Relaxed surfaces of Lu5Ir3 (P63/mcm)

Miller indices refer to the conventional cell with roughly a = 8.1 Å, c = 6.2 Å. A slab's termination, or an adsorbate's site, needn't be the most stable one. Unless it was free, the lattice is the bulk crystal's, which may come from another functional.

A (0001) slab (24 Ir and 40 Lu atoms), relaxed in r2SCAN:
64
Lattice="8.1502 0 0 0 14.1166 0 0 0 27.2405" pbc="T T F"
Lu 0.17 9.493 7.629
Lu 4.245 11.682 7.629
Lu 6.991 1.858 9.108
Lu 2.916 5.2 9.108
Ir 5.822 9.899 9.061
Ir 1.746 11.276 9.061
Lu 6.246 7.145 9.287
Ir 0.95 7.269 9.314
Ir 5.025 13.906 9.314
Lu 2.171 14.03 9.287
Ir 1.462 2.615 9.436
Ir 5.537 4.443 9.436
Lu 3.13 8.901 9.432
Lu 7.205 12.274 9.432
Lu 4.039 2.33 10.334
Lu 8.114 4.728 10.334
Lu 0.055 9.477 10.708
Lu 4.13 11.697 10.708
Lu 1.021 1.846 12.026
Ir 6.506 2.716 11.962
Ir 2.431 4.342 11.962
Lu 5.096 5.212 12.026
Lu 1.901 7.063 12.12
Ir 7.22 7.101 12.083
Ir 3.145 14.074 12.083
Lu 5.976 14.112 12.12
Ir 2.578 9.786 12.224
Ir 6.653 11.389 12.224
Lu 5.208 8.93 12.371
Lu 1.133 12.245 12.371
Lu 4.029 2.345 13.457
Lu 8.104 4.713 13.457
Lu 0.046 9.403 13.784
Lu 4.121 11.772 13.784
Lu 7.017 1.872 14.869
Lu 2.942 5.187 14.869
Ir 1.497 2.727 15.016
Ir 5.572 4.331 15.016
Lu 2.174 0.004 15.121
Lu 6.249 7.054 15.121
Ir 5.005 0.043 15.157
Ir 0.93 7.015 15.157
Lu 3.054 8.905 15.214
Lu 7.129 12.27 15.214
Ir 5.719 9.774 15.278
Ir 1.644 11.401 15.278
Lu 4.02 2.419 16.532
Lu 8.095 4.639 16.532
Lu 0.036 9.388 16.906
Lu 4.111 11.787 16.906
Lu 0.945 1.842 17.808
Lu 5.02 5.216 17.808
Ir 2.614 9.673 17.804
Ir 6.689 11.502 17.804
Ir 3.125 0.21 17.926
Ir 7.2 6.848 17.926
Lu 5.979 0.087 17.953
Lu 1.904 6.972 17.953
Lu 5.235 8.917 18.133
Lu 1.16 12.258 18.133
Ir 6.404 2.84 18.179
Ir 2.329 4.218 18.179
Lu 3.906 2.434 19.611
Lu 7.981 4.624 19.611

A (0001) slab (12 Ir and 20 Lu atoms), relaxed in r2SCAN with the first 16 atoms held:
32
Lattice="8.1502 0 0 -4.0751 7.0583 0 0 0 25.7404" pbc="T T F"
Lu 2.146 0 10.62
Ir 4.991 0 10.62
Lu -1.073 1.858 10.62
Ir 1.58 2.736 10.62
Ir -2.496 4.323 10.62
Lu 3.002 5.2 10.62
Lu 4.075 2.353 12.12
Lu 0 4.706 12.12
Ir 3.159 0 13.62
Lu 6.004 0 13.62
Lu 1.073 1.858 13.62
Ir -1.58 2.736 13.62
Ir 2.496 4.323 13.62
Lu -3.002 5.2 13.62
Lu 4.075 2.353 15.12
Lu 0 4.706 15.12
Lu 5.968 0 7.688
Lu 1.091 1.89 7.688
Lu -2.984 5.169 7.688
Ir 3.042 0 8.028
Ir -1.521 2.635 8.028
Ir 2.554 4.424 8.028
Lu 4.075 2.353 8.989
Lu 0 4.706 8.989
Lu 2.129 0 16.422
Lu -1.064 1.844 16.422
Lu 3.011 5.215 16.422
Ir 4.891 0 16.707
Ir 1.63 2.823 16.707
Ir -2.446 4.236 16.707
Lu 4.075 2.353 18.17
Lu 0 4.706 18.17

A (10-12) slab (24 Ir and 40 Lu atoms), relaxed in r2SCAN:
64
Lattice="8.1502 0 0 0 15.3389 0 0 0 25.6636" pbc="T T F"
Lu 4.082 0.295 8.055
Lu 7.087 4.573 8.145
Ir 1.379 5.603 8.147
Lu 8.143 7.965 8.055
Lu 5.138 12.243 8.145
Ir 2.696 13.272 8.147
Lu 4.005 5.846 8.76
Lu 0.07 13.515 8.76
Ir 4.955 3.015 8.975
Lu 2.141 3.104 8.957
Ir 7.27 10.684 8.975
Lu 1.934 10.774 8.957
Lu 7.126 1.391 9.621
Lu 5.099 9.06 9.621
Ir 1.667 0.453 9.773
Ir 2.408 8.123 9.773
Ir 6.482 6.646 9.947
Ir 5.743 14.315 9.947
Lu 1.007 5.836 10.774
Lu 3.068 13.506 10.774
Lu 4.13 1.324 11.012
Lu 8.095 8.994 11.012
Lu 5.943 4.163 11.432
Lu 6.283 11.833 11.432
Ir 3.134 4.114 11.548
Ir 0.942 11.784 11.548
Lu 4.1 6.836 11.792
Lu 8.125 14.505 11.792
Lu 1.12 2.335 12.11
Lu 2.956 10.004 12.11
Ir 6.626 1.641 12.559
Ir 5.599 9.311 12.559
Ir 2.551 0.078 13.104
Ir 1.524 7.747 13.104
Lu 7.031 7.054 13.554
Lu 5.195 14.724 13.554
Lu 4.05 2.553 13.871
Lu 0.025 10.222 13.871
Ir 5.017 5.274 14.116
Ir 7.209 12.944 14.116
Lu 2.208 5.226 14.231
Lu 1.868 12.895 14.231
Lu 0.055 0.395 14.652
Lu 4.02 8.065 14.652
Lu 7.143 3.553 14.89
Lu 5.082 11.222 14.89
Ir 1.668 2.743 15.716
Ir 2.407 10.413 15.716
Ir 5.743 1.266 15.89
Ir 6.483 8.935 15.89
Lu 3.051 0.328 16.043
Lu 1.024 7.998 16.043
Lu 6.009 6.285 16.707
Ir 3.195 6.374 16.689
Ir 0.88 14.043 16.689
Lu 6.216 13.954 16.707
Lu 4.145 3.543 16.903
Lu 8.08 11.212 16.903
Ir 6.771 3.786 17.516
Lu 1.063 4.815 17.518
Ir 5.454 11.455 17.516
Lu 3.012 12.485 17.518
Lu 0.007 1.424 17.608
Lu 4.068 9.093 17.608

A (11-22) slab (30 Ir and 50 Lu atoms), relaxed in r2SCAN:
80
Lattice="10.1207 0 0 0 14.1166 0 0 0 26.2338" pbc="T T F"
Lu 8.575 2.546 7.93
Lu 8.575 11.571 7.93
Lu 1.876 1.778 7.983
Lu 1.876 12.339 7.983
Lu 3.535 4.712 8.074
Lu 3.535 9.404 8.074
Ir 7.452 0 8.152
Ir 6.419 4.321 8.392
Lu 0.96 7.058 8.367
Ir 6.419 9.795 8.392
Lu 6.161 7.058 8.45
Ir 0.783 4.215 8.723
Ir 0.783 9.901 8.723
Ir 0.017 0 8.839
Lu 5.517 1.835 9.044
Lu 5.517 12.281 9.044
Ir 3.514 7.058 9.56
Lu 8.626 5.154 10.111
Lu 8.626 8.963 10.111
Ir 3.153 2.734 10.267
Ir 3.153 11.383 10.267
Lu 7.941 0 10.747
Lu 0.192 2.244 10.661
Lu 5.212 4.802 10.718
Lu 5.212 9.314 10.718
Lu 0.192 11.872 10.661
Lu 2.785 0 10.862
Ir 7.49 2.743 10.973
Ir 7.49 11.373 10.973
Lu 1.977 5.203 11.183
Lu 1.977 8.913 11.183
Ir 6.975 7.058 11.4
Ir 0.498 0 12.562
Lu 5.373 1.877 12.58
Lu 5.373 12.239 12.58
Ir 10.002 4.338 12.816
Ir 10.002 9.779 12.816
Lu 9.487 7.058 12.98
Lu 2.054 2.45 13.117
Lu 7.115 4.661 13.117
Lu 7.115 9.455 13.117
Lu 2.054 11.666 13.117
Lu 4.743 7.058 13.254
Ir 4.228 4.338 13.418
Ir 4.228 9.779 13.418
Ir 3.61 0 13.672
Lu 8.857 1.877 13.654
Lu 8.857 12.239 13.654
Ir 7.254 7.058 14.834
Lu 2.132 5.203 15.05
Lu 2.132 8.913 15.05
Ir 6.74 2.743 15.26
Ir 6.74 11.373 15.26
Lu 1.324 0 15.372
Lu 6.289 0 15.487
Lu 9.018 4.802 15.515
Lu 9.018 9.314 15.515
Lu 3.916 2.244 15.573
Lu 3.916 11.872 15.573
Ir 0.956 2.734 15.967
Ir 0.956 11.383 15.967
Lu 5.603 5.154 16.123
Lu 5.603 8.963 16.123
Ir 0.595 7.058 16.674
Lu 8.712 1.835 17.19
Lu 8.712 12.281 17.19
Ir 4.091 0 17.394
Ir 3.325 4.215 17.511
Ir 3.325 9.901 17.511
Ir 7.811 4.321 17.842
Lu 8.068 7.058 17.783
Ir 7.811 9.795 17.842
Lu 3.148 7.058 17.866
Ir 6.778 0 18.082
Lu 0.574 4.712 18.16
Lu 0.574 9.404 18.16
Lu 2.233 1.778 18.251
Lu 5.655 2.546 18.304
Lu 5.655 11.571 18.304
Lu 2.233 12.339 18.251
